Relaxed point defects in Sc3Hf4N8 (C2/m)

Each is one defect in a periodic cell, named by the atoms that it adds and removes. Nearby atoms may have rearranged, and its site needn't be the most stable one. Unless it was free, the lattice is the bulk crystal's, which may come from another functional.

Cu in place of one Sc atom (CuHf24N48Sc17), relaxed in r2SCAN:
90
Lattice="8.9374 4.4994 4.5222 -4.464 8.9988 4.526 -4.464 -8.9988 4.526" pbc="T T T"
Hf -0.038 -2.165 2.225
Hf 2.199 0.004 2.24
Hf -0.046 2.151 2.222
Hf -2.247 -4.498 2.285
N 2.207 2.15 2.261
Hf 4.46 2.263 2.28
Hf -2.248 4.5 2.286
N 0.074 0.003 2.44
N -2.271 -4.479 4.427
N 2.214 -0.004 4.428
N -2.269 4.48 4.427
N 6.48 4.499 4.408
Sc -0.001 -4.493 4.539
N -4.477 -2.246 4.546
Sc -2.237 -2.247 4.542
N -0.006 -2.225 4.549
Sc 2.22 -2.242 4.528
Sc -4.471 0.001 4.541
Sc 4.464 0.009 4.53
N -4.477 2.249 4.545
Sc -2.238 2.243 4.542
N -0.013 2.225 4.547
Sc 2.209 2.246 4.522
N 4.44 2.257 4.541
Sc -0.021 4.495 4.518
Hf 4.421 4.491 4.516
Sc 2.227 6.742 4.541
N 0.004 6.755 4.545
Sc -2.272 -6.751 4.565
N -4.491 -6.621 4.555
Hf -4.491 -4.48 4.559
Hf 0.018 -0.01 4.57
Sc 6.715 2.347 4.567
Hf -4.493 4.483 4.556
N -4.49 6.626 4.552
Sc -2.273 6.77 4.56
N -2.21 -0.001 4.669
N 2.212 4.495 4.651
N -4.558 -4.478 6.783
N 0.047 -4.491 6.796
Hf 2.252 -4.497 6.844
N -6.706 -2.302 6.82
Hf -0.003 -2.274 6.815
N 2.232 -2.346 6.827
Hf -4.462 -2.243 6.817
N -2.237 -2.156 6.812
N -4.392 0 6.829
Hf -2.227 -0.002 6.809
N -0.068 0.011 6.8
N 4.526 -0.005 6.834
N -2.24 2.158 6.81
Hf -0.004 2.241 6.803
N 6.69 2.167 6.796
N -6.709 2.304 6.822
Hf -4.454 2.256 6.821
N 2.224 2.343 6.801
Hf 4.443 2.259 6.793
N -4.556 4.486 6.778
N 0.052 4.494 6.808
Hf 2.21 4.499 6.798
N 4.369 4.502 6.79
N 2.222 6.656 6.8
Hf 4.45 6.73 6.799
Hf -0.009 6.77 6.792
N 6.69 6.83 6.796
N -2.258 6.854 6.784
N -0.066 8.993 6.793
N 4.53 9.006 6.832
Hf 4.425 -2.241 6.856
Cu -7.32 0.026 7.465
N -2.235 0.006 8.961
Hf -0.05 4.511 9.016
N 2.187 4.502 8.954
Sc 2.251 -2.353 9.095
N -0.016 -2.257 9.071
Hf -4.403 0.013 9.106
Sc 0.024 -0.007 9.076
N -4.453 2.251 9.074
Sc -2.224 2.258 9.075
N -0.011 2.27 9.056
Sc 2.216 2.259 9.071
N -0.02 6.734 9.052
Sc 2.214 6.749 9.069
N -6.508 0.004 9.177
N 2.246 0.039 9.193
N -2.222 4.507 9.174
N 2.247 8.963 9.191
N -0.09 4.498 11.161
Hf -0.027 2.262 11.389
N -2.233 2.351 11.351

Cu in place of one Hf atom (CuHf23N48Sc18), relaxed in r2SCAN:
90
Lattice="8.9374 4.4994 4.5222 -4.464 8.9988 4.526 -4.464 -8.9988 4.526" pbc="T T T"
Sc -0.04 0.035 0.119
Hf -2.25 -4.533 2.284
N 0.086 -0.225 2.296
Hf 2.185 0.036 2.26
N 2.439 2.145 2.266
Hf -2.214 4.437 2.27
Hf -0.044 0.035 4.399
N 2.171 0.007 4.398
Sc -2.212 2.207 4.411
N -2.263 4.463 4.406
N 6.66 4.486 4.438
N -2.262 -4.521 4.462
Sc -2.245 -2.265 4.526
N -0.004 -2.254 4.532
Sc 2.219 -2.25 4.526
Sc 4.454 -0.012 4.53
Sc 2.178 2.211 4.484
N 4.477 2.238 4.54
Sc -0.047 4.434 4.486
Hf 4.47 4.482 4.528
N -4.467 6.711 4.537
Sc -2.248 6.744 4.531
N -0.03 6.763 4.52
Sc -2.283 -6.78 4.573
Hf -4.499 -4.573 4.576
N -2.219 -0.013 4.612
Sc 6.71 2.228 4.562
N 2.242 4.475 4.572
N -0.025 2.194 4.679
N 4.357 4.468 6.744
Cu -2.801 -5.099 6.824
N 0.082 -4.499 6.821
N -4.556 -4.317 6.765
N 2.213 -2.353 6.762
Hf 4.455 -2.273 6.794
Hf -4.532 -2.193 6.773
N -2.238 -2.161 6.776
Hf 0.039 -2.228 6.789
N -4.409 0.011 6.809
Hf -2.235 -0.011 6.77
N -0.087 -0.018 6.79
N 4.532 -0.019 6.807
N -2.252 2.134 6.808
N 6.681 2.115 6.801
Hf -4.462 2.234 6.785
Hf -0.021 2.213 6.777
Hf 4.443 2.222 6.788
N 2.231 2.318 6.796
N -4.545 4.45 6.77
N 0.052 4.464 6.816
Hf 2.195 4.48 6.762
N 2.174 6.627 6.766
Hf -4.438 6.687 6.803
N -2.216 6.811 6.784
Hf -0.036 6.755 6.768
Hf 4.41 6.761 6.773
N 6.454 6.858 6.786
N -0.067 8.955 6.764
N 4.511 9.033 6.817
Hf 0.068 11.192 6.803
N 4.452 -2.244 8.895
N -2.284 -0.022 8.935
N 2.191 4.485 8.912
Sc -2.262 -2.258 9.02
N -0.021 -2.274 9.041
Hf -4.474 0.004 9.048
N -4.454 2.213 9.048
Sc -2.227 2.231 9.05
Sc 2.224 2.228 9.034
N 4.448 2.229 9.037
Hf -0.016 4.483 9.04
Sc 4.451 4.5 9.009
N -0.014 6.717 9.026
Sc 2.212 6.728 9.049
N 4.44 6.751 9.049
Sc -0.006 -0.023 9.06
N -0.003 2.249 9.073
Sc -4.456 4.465 9.078
Hf 4.463 8.964 9.051
Sc 2.27 -2.297 9.178
N -6.697 0.007 9.177
N 2.277 -0.039 9.178
N -2.209 4.477 9.17
N 2.264 8.983 9.177
Hf 0.025 2.229 11.334
N 2.209 2.163 11.312
N -2.202 2.336 11.329
Hf -2.217 4.487 11.328
N -0.077 4.5 11.267
N 2.232 6.821 11.3

Cu in place of one N atom (CuHf24N47Sc18), relaxed in r2SCAN:
90
Lattice="8.9374 4.4994 4.5222 -4.464 8.9988 4.526 -4.464 -8.9988 4.526" pbc="T T T"
N 2.239 2.138 2.239
Hf -2.233 -4.5 2.281
N -2.228 -2.354 2.276
Hf -0.006 -2.258 2.271
N 0.088 0.001 2.273
Hf -0.007 2.263 2.271
N -2.229 2.357 2.276
Hf -2.236 4.503 2.279
Hf 2.235 0.001 2.357
N -2.26 -4.494 4.431
N 2.213 0 4.384
N -2.263 4.496 4.432
N 6.669 4.503 4.429
Sc 0.033 -4.478 4.533
N -4.462 -2.259 4.545
Sc 2.246 -2.261 4.549
Sc -2.232 -2.249 4.538
N 0.007 -2.235 4.535
Sc -4.456 0 4.527
Hf -0.026 0.002 4.543
N 0.007 2.238 4.536
N -4.463 2.262 4.544
Sc -2.231 2.253 4.538
N 4.473 2.261 4.535
Sc 0.035 4.48 4.534
Hf 4.472 4.495 4.538
Sc 2.263 6.706 4.528
N -4.476 -6.719 4.555
Sc -2.226 -6.595 4.587
N -2.193 0.002 4.646
Sc 4.49 -0.008 4.554
Sc 2.242 2.262 4.551
N 2.272 4.492 4.646
Sc 8.761 4.502 4.601
Sc -2.224 6.596 4.589
N -4.476 6.723 4.554
N 0.021 6.761 4.552
N -0.083 9.001 6.739
Hf 0.014 -6.736 6.795
N -4.534 -4.49 6.78
N 0.089 -4.5 6.822
Hf 2.241 -4.494 6.799
N -6.694 -2.298 6.835
Hf -4.446 -2.254 6.819
N 2.245 -2.335 6.796
N -2.228 -2.157 6.803
Hf 0.005 -2.248 6.795
Hf 4.466 -2.243 6.822
N -4.409 0.002 6.844
Hf -2.219 0.003 6.786
N -0.066 0.001 6.766
N 4.541 -0.005 6.82
N -2.23 2.161 6.804
N -6.693 2.302 6.834
Hf -4.445 2.256 6.82
Hf 0.015 2.252 6.795
N 2.241 2.337 6.796
Hf 4.474 2.254 6.797
N -4.534 4.493 6.779
N 0.081 4.503 6.829
Hf 2.249 4.497 6.806
N 4.411 4.501 6.779
Hf 0.023 6.739 6.796
N 2.24 6.656 6.8
Hf 4.474 6.746 6.795
N -2.228 6.864 6.766
N 4.541 9.007 6.825
Cu -6.712 0.002 7.732
N -2.242 0.004 8.954
N 2.215 4.5 8.964
N 0.01 -2.26 9.061
Sc 2.222 -2.213 9.056
Hf -4.284 0.002 9.116
Sc 0.02 0.011 9.062
Hf 4.44 0.026 9.057
N -4.442 2.241 9.078
Sc -2.197 2.297 9.053
N 0.012 2.269 9.068
Sc 2.24 2.262 9.058
Hf 0.02 4.506 9.052
N 0.011 6.736 9.067
Sc 2.241 6.738 9.059
Hf 4.443 8.975 9.056
Sc 2.222 11.216 9.057
N 2.268 0.016 9.178
N -2.182 4.51 9.177
N 2.263 8.986 9.176
Hf 0.002 2.248 11.346
N -2.22 2.347 11.327
N -0.024 4.501 11.336
